Relaxed point defects in SiC (P63mc)

Each is one defect in a periodic cell, named by the atoms that it adds and removes. Nearby atoms may have rearranged, and its site needn't be the most stable one. Unless it was free, the lattice is the bulk crystal's, which may come from another functional.

One Si vacancy (C72Si71, charge -3, atomic moments summing to 0.5 μB), relaxed in r2SCAN:
143
Lattice="9.237 0 0 4.6185 7.9995 0 0 0 20.1367" pbc="T T T"
Si 6.163 0.002 0.024
Si 4.617 2.669 0.017
Si 10.756 2.653 0.02
Si 3.083 5.328 0.019
Si 6.141 5.321 0.027
Si 9.229 5.32 0.023
Si 7.683 7.997 0.022
Si 7.692 2.657 0.062
Si 13.846 7.994 0.067
C 7.608 2.731 1.841
C 1.681 2.752 1.828
C 4.627 7.892 1.842
C 6.158 0.001 1.898
C 4.612 2.657 1.9
C 6.172 5.341 1.908
C 9.229 5.336 1.897
C 12.303 5.334 1.901
C 7.695 7.992 1.897
Si 3.058 1.772 2.52
Si 6.221 1.801 2.497
Si 7.696 4.394 2.497
Si 10.762 4.435 2.519
Si 4.628 4.453 2.503
Si 6.107 7.139 2.495
Si 9.242 7.116 2.51
Si 12.371 7.154 2.494
C 3.084 1.781 4.414
C 6.169 1.782 4.405
C 4.626 4.453 4.408
C 7.709 4.452 4.408
C 10.778 4.454 4.414
C 6.166 7.123 4.408
C 9.243 7.119 4.408
C 12.322 7.124 4.405
C 9.252 1.792 4.619
Si 1.513 0.914 5.019
Si 4.634 0.907 5.015
Si 7.749 0.923 5.006
Si 9.242 3.529 5.02
Si 3.083 3.564 5.018
Si 6.178 3.561 5.013
Si 4.629 6.246 5.013
Si 7.697 6.228 5.014
Si 10.796 6.235 5.015
C 4.632 0.903 6.93
C 7.686 0.889 6.945
C 3.089 3.569 6.933
C 6.172 3.569 6.931
C 4.631 6.239 6.931
C 7.709 6.235 6.929
C 10.79 6.238 6.93
C 1.582 0.886 6.955
C 9.25 3.606 6.955
Si 3.091 1.781 7.545
Si 6.169 1.782 7.541
Si 9.248 1.791 7.476
Si 4.629 4.457 7.535
Si 7.713 4.46 7.542
Si 10.779 4.462 7.544
Si 6.175 7.126 7.542
Si 9.246 7.122 7.532
Si 12.32 7.127 7.541
C 3.09 1.79 9.448
C 6.161 1.79 9.446
C 9.244 1.786 9.421
C 4.625 4.453 9.441
C 7.7 4.455 9.446
C 10.788 4.455 9.448
C 6.165 7.114 9.446
C 9.244 7.119 9.438
C 12.324 7.115 9.446
Si 3.081 0.006 10.057
Si 6.164 0.007 10.057
Si 9.241 0.01 10.051
Si 4.623 2.674 10.062
Si 7.705 2.669 10.05
Si 10.776 2.67 10.05
Si 3.085 5.339 10.063
Si 6.159 5.338 10.064
Si 9.24 5.337 10.057
C 7.697 2.666 11.95
C 10.775 2.667 11.95
C 3.078 0 11.955
C 6.156 0.001 11.954
C 9.236 0.002 11.95
C 4.618 2.668 11.957
C 3.079 5.333 11.957
C 6.156 5.333 11.957
C 9.236 5.334 11.955
Si 1.533 0.887 12.579
Si 4.614 0.887 12.583
Si 7.695 0.887 12.579
Si 3.072 3.551 12.58
Si 6.156 3.552 12.58
Si 9.232 3.551 12.579
Si 4.615 6.221 12.58
Si 7.692 6.219 12.583
Si 10.773 6.219 12.583
C 1.53 0.882 14.465
C 4.61 0.881 14.467
C 7.689 0.882 14.465
C 3.066 3.546 14.462
C 6.152 3.547 14.463
C 9.228 3.547 14.465
C 4.61 6.217 14.463
C 7.689 6.215 14.468
C 10.767 6.215 14.468
Si 3.067 1.767 15.111
Si 6.147 1.767 15.111
Si 9.225 1.767 15.113
Si 4.605 4.433 15.098
Si 7.686 4.434 15.11
Si 10.764 4.434 15.111
Si 6.146 7.101 15.11
Si 9.225 7.101 15.114
Si 12.304 7.101 15.111
C 3.063 1.762 16.992
C 6.142 1.762 16.99
C 9.221 1.763 16.995
C 4.599 4.427 16.966
C 7.681 4.431 16.991
C 10.759 4.431 16.992
C 6.143 7.095 16.991
C 9.221 7.096 16.998
C 12.299 7.096 16.991
Si 1.526 0.875 17.645
Si 4.607 0.879 17.643
Si 7.684 0.877 17.649
Si 3.07 3.546 17.632
Si 6.137 3.547 17.631
Si 9.222 3.544 17.644
Si 4.605 6.201 17.632
Si 7.682 6.209 17.644
Si 10.766 6.21 17.644
C 1.528 0.875 19.507
C 4.609 0.879 19.515
C 7.689 0.881 19.508
C 3.072 3.548 19.494
C 6.143 3.549 19.483
C 9.222 3.549 19.506
C 4.609 6.207 19.482
C 7.685 6.212 19.516
C 10.766 6.214 19.516

One Si vacancy (C72Si71, charge -1, atomic moments summing to 1.6 μB), relaxed in r2SCAN:
143
Lattice="9.237 0 0 4.6185 7.9995 0 0 0 20.1367" pbc="T T T"
Si 9.231 0.004 0.006
Si 4.613 2.665 0.005
Si 7.699 2.659 0.008
Si 10.763 2.658 0.016
Si 3.075 5.327 0.006
Si 6.152 5.328 0.008
Si 9.232 5.325 0.01
Si 7.689 7.998 0.01
Si 10.774 7.997 0.009
C 1.656 2.734 1.842
C 7.565 2.744 1.834
C 4.618 7.842 1.832
C 4.619 2.664 1.892
C 6.162 5.336 1.893
C 9.236 5.336 1.895
C 12.313 5.336 1.892
C 7.699 7.998 1.895
C 10.772 7.997 1.894
Si 3.063 1.776 2.517
Si 6.176 1.774 2.518
Si 4.623 4.449 2.51
Si 7.707 4.437 2.515
Si 10.766 4.433 2.517
Si 6.156 7.125 2.515
Si 9.239 7.113 2.514
Si 12.319 7.129 2.518
C 3.088 1.782 4.407
C 6.162 1.782 4.407
C 4.625 4.451 4.405
C 7.704 4.453 4.406
C 10.782 4.455 4.407
C 6.166 7.117 4.406
C 9.242 7.117 4.407
C 12.319 7.118 4.407
C 9.245 1.787 4.59
Si 1.551 0.898 5.023
Si 4.628 0.9 5.029
Si 7.707 0.899 5.021
Si 3.085 3.563 5.026
Si 6.17 3.563 5.027
Si 9.246 3.568 5.024
Si 4.628 6.235 5.027
Si 7.704 6.23 5.029
Si 10.787 6.231 5.029
C 1.56 0.897 6.94
C 4.631 0.9 6.929
C 7.703 0.897 6.938
C 3.091 3.568 6.929
C 6.17 3.567 6.929
C 9.249 3.579 6.94
C 4.63 6.235 6.929
C 7.709 6.234 6.93
C 10.788 6.235 6.929
Si 6.167 1.786 7.549
Si 9.247 1.788 7.538
Si 4.628 4.454 7.547
Si 9.246 7.121 7.549
Si 12.323 7.122 7.55
Si 3.09 1.786 7.55
Si 7.708 4.455 7.55
Si 10.785 4.457 7.55
Si 6.169 7.122 7.55
C 3.087 1.787 9.443
C 6.164 1.786 9.443
C 9.244 1.786 9.44
C 4.625 4.452 9.442
C 7.703 4.452 9.444
C 10.785 4.452 9.443
C 6.164 7.117 9.443
C 9.244 7.118 9.442
C 12.323 7.117 9.443
Si 0.004 0.007 10.065
Si 3.082 0.005 10.066
Si 6.162 0.005 10.066
Si 1.542 2.671 10.065
Si 4.623 2.671 10.067
Si 7.702 2.671 10.065
Si 3.083 5.338 10.067
Si 6.161 5.338 10.067
Si 9.241 5.337 10.066
C 0 0.001 11.956
C 3.078 0.001 11.956
C 6.158 0.001 11.956
C 1.539 2.668 11.956
C 4.618 2.668 11.957
C 7.697 2.668 11.956
C 3.079 5.334 11.957
C 6.157 5.334 11.957
C 9.237 5.334 11.956
Si 1.535 0.887 12.582
Si 4.615 0.887 12.582
Si 7.694 0.887 12.582
Si 3.075 3.553 12.583
Si 6.155 3.553 12.583
Si 9.233 3.553 12.583
Si 4.615 6.22 12.583
Si 7.694 6.22 12.583
Si 10.773 6.22 12.583
C 1.532 0.883 14.469
C 4.611 0.883 14.468
C 7.69 0.883 14.468
C 3.071 3.55 14.468
C 6.152 3.55 14.467
C 9.23 3.55 14.469
C 4.612 6.217 14.467
C 7.69 6.216 14.469
C 10.77 6.217 14.468
Si 3.069 1.769 15.104
Si 6.148 1.77 15.104
Si 9.227 1.769 15.105
Si 4.609 4.436 15.101
Si 7.688 4.437 15.105
Si 10.766 4.437 15.105
Si 6.148 7.103 15.105
Si 9.227 7.102 15.105
Si 12.306 7.103 15.104
C 3.066 1.766 16.993
C 6.144 1.766 16.992
C 9.224 1.766 16.994
C 4.604 4.432 16.984
C 7.685 4.433 16.993
C 10.763 4.433 16.993
C 6.145 7.1 16.993
C 9.224 7.1 16.995
C 12.302 7.099 16.992
Si 1.53 0.881 17.628
Si 4.608 0.881 17.628
Si 7.687 0.88 17.627
Si 3.071 3.548 17.624
Si 6.145 3.549 17.622
Si 9.227 3.547 17.628
Si 4.608 6.21 17.622
Si 7.687 6.213 17.629
Si 10.767 6.213 17.628
C 1.532 0.883 19.505
C 4.61 0.881 19.511
C 7.688 0.882 19.504
C 9.229 3.549 19.506
C 3.073 3.55 19.497
C 6.145 3.552 19.496
C 4.61 6.21 19.496
C 7.691 6.216 19.511
C 10.767 6.216 19.511

One interstitial Si atom (C72Si73, charge +4), relaxed in r2SCAN:
145
Lattice="9.237 0 0 4.6185 7.9995 0 0 0 20.1367" pbc="T T T"
C 0 0 1.899
C 6.159 0 1.892
C 1.54 2.667 1.899
C 4.618 2.665 1.895
C 7.7 2.665 1.895
C 3.08 5.333 1.892
C 6.159 5.334 1.895
C 9.237 5.332 1.891
C 7.698 7.999 1.898
Si 3.083 1.781 2.484
Si 6.162 1.78 2.486
Si 9.241 1.781 2.485
Si 4.622 4.447 2.486
Si 7.701 4.446 2.486
Si 10.781 4.451 2.487
Si 6.162 7.113 2.485
Si 9.245 7.111 2.487
Si 12.317 7.111 2.488
C 3.089 1.785 4.423
C 6.166 1.787 4.395
C 9.243 1.786 4.425
C 4.629 4.449 4.395
C 7.703 4.449 4.395
C 10.785 4.457 4.399
C 6.167 7.114 4.425
C 9.251 7.114 4.4
C 12.32 7.115 4.401
Si 1.55 0.897 4.935
Si 4.646 0.888 4.985
Si 7.692 0.89 4.985
Si 3.09 3.584 4.985
Si 6.168 3.564 5.001
Si 9.248 3.585 4.984
Si 4.613 6.221 4.985
Si 7.727 6.221 4.983
Si 10.788 6.231 5.012
C 4.659 0.885 6.909
C 7.686 0.888 6.91
C 3.093 3.599 6.91
C 6.172 3.566 6.923
C 9.25 3.601 6.91
C 4.609 6.217 6.91
C 7.74 6.216 6.91
C 10.792 6.235 6.935
C 1.555 0.902 6.995
Si 3.216 1.86 7.406
Si 9.123 1.864 7.401
Si 6.173 6.971 7.4
Si 6.168 1.794 7.538
Si 4.636 4.448 7.539
Si 7.699 4.448 7.54
Si 10.788 4.468 7.543
Si 9.261 7.114 7.544
Si 12.319 7.115 7.545
Si 1.551 0.899 8.823
C 3.044 1.758 9.422
C 6.166 1.775 9.435
C 9.292 1.757 9.426
C 4.619 4.454 9.435
C 7.713 4.454 9.436
C 10.784 4.48 9.442
C 9.269 7.103 9.442
C 12.304 7.105 9.444
C 6.165 7.172 9.426
Si 6.165 0.004 10.109
Si 4.657 2.689 10.109
Si 7.664 2.69 10.11
Si 3.085 5.338 10.109
Si 6.162 5.292 10.11
Si 9.242 5.337 10.11
Si 10.778 2.833 10.215
Si 7.841 7.92 10.215
Si 13.726 7.924 10.216
C 4.608 2.66 11.962
C 7.709 2.66 11.962
C 10.776 2.674 12.012
C 3.079 5.332 11.973
C 6.159 5.344 11.962
C 9.237 5.332 11.973
C 7.704 7.994 12.012
C 10.777 7.999 11.973
C 13.851 7.996 12.013
Si 1.538 0.886 12.646
Si 4.633 0.889 12.646
Si 7.677 0.889 12.646
Si 3.088 3.565 12.647
Si 6.154 3.551 12.618
Si 9.222 3.566 12.648
Si 4.61 6.201 12.646
Si 7.701 6.201 12.648
Si 10.774 6.219 12.632
C 1.533 0.882 14.493
C 4.615 0.884 14.496
C 7.689 0.884 14.495
C 3.076 3.549 14.496
C 6.152 3.548 14.48
C 9.227 3.549 14.497
C 4.614 6.212 14.495
C 7.69 6.211 14.497
C 10.77 6.215 14.49
Si 3.071 1.769 15.141
Si 6.149 1.77 15.142
Si 9.227 1.768 15.142
Si 4.611 4.434 15.142
Si 7.686 4.433 15.144
Si 10.767 4.437 15.139
Si 6.149 7.1 15.142
Si 9.229 7.1 15.139
Si 12.306 7.1 15.139
C 3.067 1.765 17.013
C 6.146 1.768 17.015
C 9.226 1.765 17.014
C 4.609 4.431 17.015
C 7.684 4.431 17.016
C 10.764 4.432 17.013
C 6.146 7.099 17.014
C 9.225 7.098 17.013
C 12.304 7.098 17.013
Si 1.531 0.879 17.639
Si 4.609 0.879 17.639
Si 7.689 0.879 17.639
Si 3.07 3.545 17.639
Si 6.149 3.546 17.644
Si 9.228 3.545 17.639
Si 4.61 6.213 17.639
Si 7.688 6.213 17.639
Si 10.767 6.212 17.639
C 1.532 0.881 19.522
C 4.612 0.881 19.521
C 7.691 0.881 19.521
C 3.072 3.548 19.521
C 6.151 3.548 19.527
C 9.231 3.548 19.522
C 4.611 6.215 19.521
C 7.691 6.215 19.522
C 10.77 6.215 19.52
Si 1.536 2.661 20.132
Si 4.613 2.661 20.131
Si 7.696 2.661 20.131
Si 6.154 5.331 20.131
Si 9.234 5.329 20.13
Si 12.312 5.329 20.131
Si 4.615 7.995 20.132
Si 7.693 7.996 20.131
Si 10.773 7.994 20.131

One interstitial Si atom (C72Si73, charge +3, atomic moments summing to 0.2 μB), relaxed in r2SCAN:
145
Lattice="9.237 0 0 4.6185 7.9995 0 0 0 20.1367" pbc="T T T"
C 0.001 0 1.898
C 3.081 0 1.896
C 6.159 0.001 1.89
C 1.541 2.668 1.896
C 4.617 2.666 1.896
C 7.7 2.666 1.896
C 3.08 5.333 1.89
C 6.159 5.335 1.896
C 9.238 5.333 1.889
Si 3.082 1.78 2.494
Si 6.162 1.781 2.494
Si 9.243 1.781 2.494
Si 4.622 4.448 2.493
Si 7.702 4.448 2.493
Si 10.78 4.452 2.493
Si 6.163 7.116 2.494
Si 9.245 7.112 2.493
Si 12.317 7.113 2.494
C 3.087 1.787 4.424
C 6.166 1.79 4.396
C 9.246 1.788 4.425
C 4.629 4.453 4.396
C 7.704 4.453 4.396
C 10.786 4.459 4.399
C 6.168 7.12 4.425
C 9.25 7.119 4.399
C 12.322 7.119 4.4
Si 1.551 0.901 4.968
Si 4.644 0.893 4.998
Si 7.694 0.895 4.998
Si 3.09 3.585 4.997
Si 6.169 3.568 5.012
Si 9.249 3.587 4.996
Si 4.616 6.226 4.997
Si 7.726 6.226 4.996
Si 10.789 6.235 5.016
C 4.66 0.89 6.912
C 7.686 0.895 6.913
C 3.093 3.605 6.911
C 6.172 3.573 6.927
C 9.253 3.607 6.913
C 4.609 6.226 6.912
C 7.742 6.226 6.914
C 10.793 6.241 6.931
C 1.56 0.913 7.006
Si 3.229 1.872 7.44
Si 9.115 1.872 7.432
Si 6.172 6.975 7.428
Si 7.701 4.454 7.549
Si 6.167 1.799 7.553
Si 4.634 4.454 7.551
Si 10.792 4.476 7.553
Si 9.266 7.121 7.554
Si 12.318 7.122 7.555
Si 1.541 0.899 8.843
C 3.048 1.766 9.43
C 6.165 1.78 9.441
C 9.279 1.774 9.427
C 4.618 4.462 9.44
C 7.715 4.461 9.436
C 10.787 4.482 9.444
C 9.274 7.109 9.446
C 12.301 7.109 9.445
C 6.168 7.166 9.423
Si 6.169 0.011 10.101
Si 4.665 2.694 10.095
Si 7.662 2.692 10.102
Si 3.089 5.343 10.101
Si 6.163 5.295 10.104
Si 9.24 5.338 10.108
Si 10.764 2.825 10.21
Si 7.833 7.915 10.211
Si 13.725 7.933 10.203
C 1.541 2.669 12.012
C 4.609 2.658 11.957
C 7.706 2.657 11.961
C 3.079 5.329 11.97
C 6.157 5.339 11.962
C 9.238 5.329 11.974
C 7.705 7.993 12.013
C 10.776 7.998 11.971
C 13.849 7.992 12.008
Si 1.538 0.883 12.63
Si 4.63 0.887 12.636
Si 7.679 0.887 12.634
Si 6.154 3.547 12.606
Si 3.088 3.558 12.635
Si 9.222 3.559 12.633
Si 4.611 6.199 12.634
Si 7.7 6.199 12.634
Si 10.773 6.215 12.62
C 1.533 0.875 14.487
C 4.614 0.878 14.494
C 7.689 0.878 14.493
C 3.075 3.544 14.493
C 6.151 3.541 14.478
C 9.228 3.543 14.491
C 4.612 6.206 14.493
C 7.69 6.206 14.492
C 10.77 6.209 14.485
Si 3.07 1.763 15.131
Si 6.149 1.764 15.134
Si 9.227 1.763 15.131
Si 4.611 4.428 15.134
Si 7.686 4.427 15.132
Si 10.767 4.432 15.13
Si 6.148 7.094 15.131
Si 9.23 7.094 15.13
Si 12.305 7.095 15.13
C 3.066 1.76 17.01
C 6.146 1.763 17.013
C 9.225 1.761 17.01
C 4.608 4.426 17.013
C 7.683 4.426 17.012
C 10.764 4.427 17.009
C 6.146 7.094 17.01
C 9.225 7.094 17.009
C 12.304 7.094 17.01
Si 1.53 0.875 17.634
Si 4.609 0.875 17.634
Si 7.689 0.875 17.634
Si 3.069 3.541 17.634
Si 6.149 3.542 17.639
Si 9.228 3.541 17.633
Si 4.61 6.209 17.634
Si 7.688 6.208 17.633
Si 10.767 6.208 17.633
C 1.533 0.88 19.519
C 4.611 0.88 19.519
C 7.691 0.879 19.519
C 3.072 3.546 19.519
C 6.152 3.546 19.525
C 9.23 3.546 19.518
C 4.612 6.213 19.519
C 7.691 6.213 19.518
C 10.77 6.213 19.517
Si 1.536 2.66 20.132
Si 4.613 2.66 20.134
Si 7.696 2.659 20.134
Si 3.075 5.327 20.131
Si 6.155 5.329 20.134
Si 9.234 5.327 20.13
Si 4.615 7.994 20.132
Si 7.693 7.993 20.132
Si 10.773 7.993 20.131
